Relaxed point defects in AgAlO2 (Pna21)

Each is one defect in a periodic cell, named by the atoms that it adds and removes. Nearby atoms may have rearranged, and its site needn't be the most stable one. Unless it was free, the lattice is the bulk crystal's, which may come from another functional.

One O vacancy (Ag16Al16O31), relaxed in r2SCAN:
63
Lattice="-5.3946 -6.97 5.4171 5.3946 -6.97 5.4171 5.3946 6.97 5.4171" pbc="T T T"
Ag 2.318 -2.573 2.71
Al 2.402 0.781 2.707
Ag -0.131 -0.251 2.782
O -0.189 -4.001 4.435
O 2.546 0.44 4.417
O -0.682 -1.215 4.946
O 2.009 -2.295 5.092
O 4.729 -1.275 5.061
O 4.771 5.83 5.102
Ag 0.283 -6.074 5.434
Ag -2.379 -4.451 5.439
Ag 2.998 -4.429 5.4
Al 0.301 -2.618 5.395
Al 3.046 -0.912 5.433
Ag 3.008 2.524 5.455
Ag 5.903 -5.901 5.967
O -2.405 -7.49 7.128
O 5.571 -3.053 7.115
O 0.067 -2.995 7.101
O 2.887 -0.496 7.135
O 2.886 -7.417 7.17
O 5.519 4.012 7.175
O 0.608 -5.74 7.796
O -2.107 -4.706 7.823
O 3.278 -4.646 7.818
O 6.057 1.225 7.766
O 3.343 2.249 7.808
Ag 2.42 -9.511 8.114
Ag -0.224 -7.962 8.131
Al 4.98 -4.358 8.104
Al -0.4 -4.33 8.146
Ag 5.129 -0.938 8.098
Al 2.34 0.837 8.147
Al 7.745 0.857 8.134
Al 5.038 2.628 8.133
Al 2.298 -6.085 8.15
Ag 2.297 -2.517 8.156
Ag 7.77 -2.509 8.17
Ag -0.316 -0.956 8.208
O 5.314 -4.005 9.782
O -0.201 -3.916 9.846
O 7.903 0.466 9.845
O -0.107 -11.037 9.863
O 2.481 -6.48 9.854
O 2.474 0.438 9.859
O 4.742 -1.269 10.436
O 2.045 -9.262 10.486
O 2.035 -2.311 10.532
O 7.468 -2.268 10.534
Al 0.36 -9.637 10.819
Al 3.035 -7.842 10.818
Ag 5.703 -6.051 10.847
Ag 0.251 -6.033 10.839
Al 5.771 -2.65 10.826
Al 3.06 -0.91 10.824
Ag 3.003 -4.43 10.874
Al 0.32 -2.583 10.889
Al 8.469 -0.845 10.876
O 2.881 -7.446 12.528
O 5.559 -3.063 12.526
O 6.052 -5.805 13.155
O 3.364 -4.707 13.226
Al 5.066 -4.401 13.562
